Relaxed point defects in Ag3BiSe3 (R3c)

Each is one defect in a periodic cell, named by the atoms that it adds and removes. Nearby atoms may have rearranged, and its site needn't be the most stable one. Unless it was free, the lattice is the bulk crystal's, which may come from another functional.

One Se vacancy (Ag24Bi8Se23, charge +2), relaxed in r2SCAN+rVV10:
55
Lattice="-5.8872 10.197 0 5.8872 10.197 0 0 6.798 -11.191" pbc="T T T"
Bi -0.095 20.545 -10.972
Se -1.987 14.495 -9.914
Se 1.939 14.95 -9.889
Bi -0.041 6.768 -9.838
Se 0.016 11.127 -9.751
Ag 2.115 17.878 -9.772
Ag 1.453 23.542 -9.848
Ag -3.516 19.833 -9.666
Se -1.873 21.593 -8.782
Ag -2.531 16.74 -8.748
Ag 4.046 14.131 -8.602
Se 1.946 21.311 -8.627
Ag -1.681 9.661 -8.46
Se -0.16 18.086 -8.549
Bi 0.083 13.533 -8.43
Se 1.865 8.18 -7.253
Se -5.582 14.721 -7.236
Se 3.769 17.717 -7.09
Bi -0.127 20.382 -7.075
Ag -3.557 12.992 -6.858
Ag 1.111 16.646 -6.863
Ag -1.893 17.255 -5.999
Se -1.727 14.576 -5.868
Bi 0.119 6.761 -5.673
Ag 4.377 13.756 -5.74
Ag -2.842 9.456 -5.65
Se 1.877 14.496 -5.62
Ag 2.74 9.713 -5.465
Se -3.902 11.388 -4.427
Se 4.083 11.513 -4.339
Ag -3.687 14.429 -4.253
Ag 2.54 16.685 -4.258
Se 0.051 17.984 -4.289
Bi -0.063 13.889 -3.724
Se 2.044 7.994 -3.136
Ag -1.745 16.488 -3.13
Se -0.011 4.565 -3.015
Se -1.739 8.168 -3.044
Ag -1.818 11.29 -3.007
Ag 1.916 11.254 -3.017
Ag 3.404 13.785 -2.971
Bi 0.119 20.326 -2.798
Bi 0.147 6.869 -1.527
Ag -3.802 7.711 -1.548
Se -2.222 14.515 -1.48
Se 1.727 15.096 -1.484
Se 0.067 11.31 -1.318
Ag 2.802 9.352 -1.089
Ag 1.041 3.288 -1.039
Ag -1.764 9.565 -0.531
Se -3.941 11.15 -0.255
Ag 3.34 6.539 -0.204
Se 4.04 11.471 -0.247
Se -0.126 18.104 -0.187
Ag -2.075 4.109 -0.102

One Ag vacancy (Ag23Bi8Se24, charge -1), relaxed in r2SCAN+rVV10:
55
Lattice="-5.8872 10.197 0 5.8872 10.197 0 0 6.798 -11.191" pbc="T T T"
Bi 0.053 20.364 -11.141
Ag 3.503 20.55 -10.38
Se 0.045 11.369 -10.064
Se 1.849 14.955 -9.92
Bi 0.053 6.76 -9.754
Se -2.136 14.469 -9.817
Ag 2.101 17.839 -9.85
Ag 2.215 9.853 -9.696
Ag 1.094 23.368 -9.714
Ag 3.864 14.178 -8.481
Se -1.868 21.6 -8.549
Bi 0.031 13.499 -8.418
Ag -2.463 16.6 -8.384
Se -0.078 18.052 -8.438
Se 2.094 21.459 -8.351
Se -1.78 8.102 -7.314
Se 1.937 8.102 -7.112
Ag -3.421 13.518 -7.058
Se 0.035 4.528 -6.994
Ag 1.864 16.979 -6.998
Ag 2.078 10.979 -6.911
Bi -0.014 20.342 -6.948
Ag -2.541 10.016 -5.798
Se 2.041 14.621 -5.79
Se -0.13 11.385 -5.665
Se -1.784 14.973 -5.666
Bi -0.068 6.91 -5.605
Ag 4.344 13.206 -5.59
Ag -1.973 17.837 -5.549
Se 3.885 11.02 -4.271
Se -3.978 11.569 -4.318
Se 0.284 18.064 -4.279
Bi 0.081 13.667 -4.15
Ag -3.852 14.472 -4.23
Ag 2.644 16.511 -4.161
Ag 1.26 9.917 -4.096
Se -0.164 4.457 -2.889
Se 1.987 7.724 -2.92
Se -1.866 8.043 -2.863
Ag -1.94 10.837 -2.903
Ag -1.408 16.72 -2.862
Ag 3.458 13.063 -2.751
Bi 0.159 20.351 -2.787
Ag -4.398 13.302 -1.454
Se -1.979 14.588 -1.496
Ag 2.509 9.733 -1.367
Se 0.149 11.232 -1.405
Se 2.045 14.729 -1.413
Bi -0.005 6.672 -1.297
Ag 2.09 17.49 -1.283
Se 4.147 11.402 -0.218
Ag 3.294 6.486 -0.097
Se -3.801 11.168 -0.108
Se -0.169 18.08 -0.109
Ag -1.45 9.737 -0.038

One Bi vacancy (Ag24Bi7Se24, charge -3), relaxed in r2SCAN+rVV10:
55
Lattice="-5.8872 10.197 0 5.8872 10.197 0 0 6.798 -11.191" pbc="T T T"
Se -4.116 17.86 -11.165
Se 4.182 18.177 -11.179
Se -2.019 14.624 -9.924
Se 1.938 14.872 -9.911
Ag 2.02 17.841 -9.855
Se 0.149 11.352 -9.804
Ag -3.473 19.916 -9.715
Ag 1.302 23.705 -9.733
Ag 4.357 14.356 -8.902
Ag -1.568 9.682 -8.787
Ag -2.741 16.849 -8.749
Se 2.007 21.442 -8.566
Se -1.896 21.649 -8.505
Se -0.134 18.077 -8.447
Bi 0.033 13.67 -8.349
Se -1.976 7.785 -7.082
Se 1.949 8.159 -7.031
Ag -3.346 13.21 -6.968
Se -5.717 14.679 -6.976
Ag 1.488 16.724 -6.994
Bi 0.019 20.397 -6.971
Ag 1.979 11.041 -6.946
Se -0.267 11.366 -5.675
Se 2.095 14.554 -5.722
Se -1.88 14.949 -5.711
Bi 0.084 6.827 -5.553
Ag -2.717 9.741 -5.639
Ag -1.923 17.776 -5.556
Ag 4.524 13.245 -5.512
Se 3.984 11.041 -4.296
Ag 1.423 10.095 -4.175
Se -4.047 11.44 -4.235
Bi 0 13.673 -4.181
Ag -3.853 14.184 -4.157
Se 0.22 18.136 -4.179
Ag 2.416 16.597 -4.127
Ag -1.819 10.931 -3.041
Se 2.019 7.876 -2.908
Se -1.835 8.055 -2.885
Se -0.169 4.517 -2.82
Ag 3.136 12.87 -2.758
Ag -1.394 16.776 -2.688
Bi 0.075 20.352 -2.357
Se -2.059 14.454 -1.606
Se 1.927 14.842 -1.593
Ag 2.576 9.949 -1.4
Se 0.169 11.304 -1.42
Bi 0.048 6.822 -1.313
Ag -3.842 7.515 -1.304
Ag -4.562 13.228 -1.296
Ag -1.697 3.822 -0.386
Ag -1.77 9.952 -0.333
Se -0.299 18.02 -0.23
Ag 3.208 6.278 -0.102
Bi 0.036 13.651 -0.009

One Bi vacancy (Ag24Bi7Se24, charge -2, atomic moments summing to 0.8 μB), loosely relaxed in r2SCAN+rVV10:
55
Lattice="-5.8872 10.197 0 5.8872 10.197 0 0 6.798 -11.191" pbc="T T T"
Bi 0.04 20.462 -11.157
Se -2.051 14.588 -9.91
Se 1.918 14.923 -9.895
Se 0.158 11.336 -9.836
Ag 2.03 17.9 -9.849
Ag -3.501 19.855 -9.714
Ag 1.232 23.645 -9.702
Ag -1.547 9.587 -8.872
Ag -2.762 16.83 -8.762
Ag 4.224 14.304 -8.744
Se 2.024 21.414 -8.562
Se -1.916 21.609 -8.519
Bi 0.027 13.647 -8.351
Se -0.139 18.058 -8.443
Se -1.987 7.796 -7.052
Ag 1.509 16.652 -7.065
Se 1.96 8.156 -7.028
Ag 1.951 11.066 -6.955
Ag -3.285 13.195 -6.985
Se -5.686 14.658 -7.002
Bi 0.01 20.39 -6.976
Se 2.103 14.546 -5.683
Se -1.886 14.967 -5.697
Bi 0.1 6.801 -5.571
Ag -2.657 9.792 -5.622
Se -0.265 11.368 -5.645
Ag -1.886 17.8 -5.582
Ag 4.546 13.243 -5.523
Se 3.928 11.04 -4.318
Se -4.057 11.48 -4.266
Ag 1.357 10.035 -4.157
Bi -0.021 13.682 -4.166
Ag -3.878 14.23 -4.183
Ag 2.478 16.645 -4.194
Se 0.244 18.138 -4.177
Se 2.027 7.844 -2.902
Ag -1.934 11.007 -2.912
Se -0.185 4.521 -2.83
Se -1.85 8.096 -2.847
Ag 3.126 12.911 -2.812
Ag -1.325 16.775 -2.681
Bi 0.056 20.383 -2.455
Se 1.919 14.844 -1.581
Se -2.073 14.531 -1.53
Ag 2.536 9.914 -1.392
Se 0.164 11.337 -1.421
Ag 1.981 17.625 -1.354
Bi 0.033 6.821 -1.317
Ag -4.567 13.24 -1.31
Ag -1.661 3.77 -0.457
Ag -1.667 9.898 -0.268
Ag 3.332 6.43 -0.091
Se -4.037 11.042 -0.063
Se -0.25 18.126 -0.136
Se 4.19 11.35 -0.015

One interstitial Ag atom (Ag25Bi8Se24, charge +1), loosely relaxed in r2SCAN+rVV10:
57
Lattice="-5.8872 10.197 0 5.8872 10.197 0 0 6.798 -11.191" pbc="T T T"
Bi 0.068 20.374 -11.166
Ag 3.593 13.281 -11.145
Se 0.094 24.863 -11.076
Ag -3.103 12.788 -10.954
Se 1.966 14.884 -9.9
Ag -3.401 20.27 -9.863
Se 0.062 11.248 -9.774
Se -1.809 14.666 -9.78
Bi -0.017 6.837 -9.714
Ag 1.99 17.745 -9.635
Ag -4.431 14.158 -8.804
Se -0.359 18.232 -8.586
Se 1.891 21.559 -8.592
Ag -1.751 9.92 -8.498
Se -1.88 21.846 -8.426
Bi 0.219 13.546 -8.263
Ag 3.966 14.625 -8.321
Ag -2.7 16.588 -8.341
Se 1.774 8.149 -7.122
Se 3.673 17.962 -7.095
Ag 1.938 10.957 -7.025
Ag 0.929 16.706 -7.022
Bi -0.046 20.447 -6.983
Ag -2.932 12.777 -6.758
Se 0.067 4.472 -6.664
Ag 4 13.106 -5.819
Se -1.934 14.901 -5.692
Ag -2.033 17.787 -5.681
Ag -2.647 9.836 -5.624
Se -0.217 11.342 -5.629
Se 1.904 14.778 -5.635
Bi -0.083 6.95 -5.507
Ag 2.455 17.102 -4.449
Se 3.755 10.984 -4.339
Se -4.085 11.53 -4.294
Ag -4.004 14.408 -4.219
Bi -0.079 13.663 -4.112
Se -0.003 18.098 -4.117
Ag 1.228 9.936 -4.032
Se 1.928 7.655 -2.981
Ag 3.173 13.069 -2.994
Se -0.346 4.495 -2.879
Se -1.771 8.24 -2.903
Ag -2.058 11.121 -2.79
Ag -1.586 16.564 -2.823
Bi -0.055 20.459 -2.72
Se 1.816 14.844 -1.68
Ag -3.953 7.954 -1.647
Se 0.182 11.301 -1.483
Ag 1.23 3.091 -1.444
Bi -0.057 6.758 -1.35
Se -2.112 14.506 -1.385
Ag 2.359 9.554 -1.291
Ag -1.633 3.71 -0.461
Se 3.921 11.29 -0.151
Ag -1.531 9.921 -0.132
Se -3.888 11.262 -0.032

Se in place of one Ag atom (Ag23Bi8Se25, charge +1), loosely relaxed in r2SCAN+rVV10:
56
Lattice="-5.8872 10.197 0 5.8872 10.197 0 0 6.798 -11.191" pbc="T T T"
Bi 0.004 20.345 -11.182
Se -0.159 24.877 -11.168
Se 0.241 11.211 -9.946
Se -2.103 14.632 -9.859
Se 1.793 14.963 -9.87
Ag -3.3 19.898 -9.76
Bi 0.015 6.8 -9.738
Ag 2.003 17.886 -9.664
Ag 1.362 23.541 -9.613
Ag -1.478 9.81 -8.688
Se -1.82 21.669 -8.569
Ag -2.628 16.801 -8.544
Se 1.995 21.3 -8.53
Bi -0.006 13.459 -8.434
Ag 3.808 14.259 -8.413
Se -0.233 18.101 -8.437
Se 1.791 8.211 -7.141
Se -5.753 14.725 -7.125
Se 3.739 18.016 -7.134
Ag 1.34 16.647 -6.973
Ag 2.168 11.071 -6.92
Bi -0.029 20.386 -6.938
Ag -3.544 13.047 -6.786
Se -1.763 14.787 -5.925
Ag -2.484 9.991 -5.771
Se 2.082 14.482 -5.731
Bi -0.062 6.846 -5.626
Se -0.041 11.228 -5.643
Ag 4.537 13.218 -5.636
Ag -2.171 17.549 -5.641
Se 0.119 18.018 -4.463
Se -3.942 11.554 -4.301
Bi 0.005 13.55 -4.225
Ag 2.467 16.507 -4.165
Se 3.898 11.285 -4.058
Ag -3.568 14.593 -4.13
Ag 1.541 9.968 -4.031
Se -0.06 4.526 -3.169
Se 1.862 7.572 -3.029
Se -1.938 8.055 -2.961
Ag -1.494 16.753 -2.888
Ag -1.902 10.907 -2.85
Bi 0.158 20.238 -2.847
Ag 4.409 12.926 -2.005
Se 1.485 15.22 -1.625
Se 0.293 11.241 -1.498
Ag -4.45 13.364 -1.5
Se -2.06 14.622 -1.472
Bi -0.292 6.559 -1.339
Ag -3.844 7.881 -1.29
Ag 2.601 9.315 -1.331
Se -2.338 4.635 -0.46
Ag 3.276 6.63 -0.178
Se -3.891 11.186 -0.202
Se 3.903 11.173 -0.151
Ag -1.383 9.881 -0.092

Ag in place of one Bi atom (Ag25Bi7Se24, charge -2), loosely relaxed in r2SCAN+rVV10:
56
Lattice="-5.8872 10.197 0 5.8872 10.197 0 0 6.798 -11.191" pbc="T T T"
Ag 3.153 12.832 -11.15
Se -3.897 17.934 -11.091
Se 4.21 18.043 -11.045
Se 1.91 14.832 -10.002
Ag -3.417 20.262 -9.994
Se -2.057 14.598 -9.89
Ag 1.302 23.494 -9.883
Se 0.053 11.368 -9.828
Ag 2.013 17.79 -9.768
Ag 0.225 6.405 -9.537
Ag 4.218 14.566 -8.818
Ag -1.559 9.74 -8.611
Ag -2.782 16.708 -8.569
Se 1.992 21.384 -8.516
Se -1.887 21.813 -8.479
Bi 0.061 13.678 -8.355
Se -0.166 18.064 -8.443
Ag 1.812 11.041 -7.224
Ag -3.343 13.245 -7.051
Se -5.556 14.863 -7.14
Se 3.962 17.855 -7.143
Se 1.956 8.236 -7.03
Bi -0.058 20.4 -6.989
Ag 1.415 17.285 -6.475
Ag 4.328 13.429 -6.002
Se 1.957 14.689 -5.845
Ag -2.669 9.605 -5.658
Se -0.248 11.29 -5.657
Se -1.846 14.886 -5.698
Ag -1.932 17.661 -5.619
Bi 0.146 6.876 -5.504
Ag 1.66 10.046 -4.363
Se -4.003 11.387 -4.342
Se 3.974 11.382 -4.326
Bi 0.042 13.585 -4.202
Ag -3.788 14.154 -4.132
Se 0.098 18.072 -4.094
Ag 2.373 16.378 -3.87
Ag 3.301 13.555 -3.113
Se -0.087 4.529 -2.861
Se 2.05 7.857 -2.932
Se -1.852 7.983 -2.95
Ag -1.93 10.823 -2.905
Bi -0.002 20.463 -2.606
Ag -1.489 16.708 -2.509
Se -2.09 14.319 -1.602
Se 0.261 11.218 -1.533
Ag 2.697 9.865 -1.404
Se 1.923 14.968 -1.426
Ag 0.946 2.84 -1.259
Bi 0.063 6.839 -1.346
Ag -3.822 7.907 -1.267
Ag -1.927 3.579 -0.268
Ag -1.543 9.898 -0.187
Se -0.298 17.986 -0.211
Bi 0.051 13.497 -0.07

Bi in place of one Se atom (Ag24Bi9Se23, charge -1), relaxed in r2SCAN+rVV10:
56
Lattice="-5.8872 10.197 0 5.8872 10.197 0 0 6.798 -11.191" pbc="T T T"
Bi 0.043 20.415 -11.073
Se 0.222 11.319 -9.902
Se -1.988 14.378 -9.911
Se 1.994 14.95 -9.911
Bi 0.017 6.803 -9.767
Ag 1.937 17.774 -9.8
Ag 1.237 23.455 -9.819
Ag -3.429 19.993 -9.661
Ag -1.481 9.806 -8.603
Ag 4.085 14.266 -8.539
Se 2.054 21.434 -8.456
Se -1.827 21.683 -8.471
Ag -2.629 16.367 -8.449
Se -0.262 18.18 -8.446
Bi 0.152 13.576 -8.307
Se 1.925 8.008 -7.237
Ag -3.198 13.483 -7.231
Se 3.883 17.862 -7.216
Ag 1.249 16.706 -7.044
Se -5.686 14.668 -6.937
Bi 0.033 20.444 -6.893
Ag 2.161 10.855 -6.782
Bi -0.487 11.313 -5.945
Ag 4.352 13.221 -5.705
Se 2.086 14.707 -5.694
Ag -1.886 17.841 -5.727
Bi 0.065 6.855 -5.57
Ag -2.842 9.429 -5.561
Se -1.864 15.073 -5.634
Ag -3.984 14.162 -4.396
Se -3.937 11.393 -4.25
Ag 2.5 16.85 -4.288
Ag 1.247 9.972 -4.185
Se 3.802 11.184 -4.215
Bi 0.005 13.697 -4.169
Se 0.14 18.187 -4.16
Ag -1.506 10.753 -3.242
Se 2.089 7.811 -2.964
Se -0.172 4.507 -2.889
Ag -1.433 16.611 -2.863
Se -1.778 8.057 -2.814
Ag 3.312 13.292 -2.829
Bi 0.024 20.496 -2.654
Ag -4.489 13.266 -1.483
Se 1.859 14.936 -1.477
Ag -3.83 7.568 -1.366
Ag 2.491 9.841 -1.38
Se -2.038 14.522 -1.443
Bi 0.146 6.746 -1.349
Se 0.151 11.256 -1.274
Ag 3.319 6.435 -0.093
Se -3.836 11.194 -0.1
Se 4.03 11.532 -0.066
Se -0.179 18.138 -0.122
Ag -1.978 4.206 -0.042
Ag -1.55 9.778 -0.047
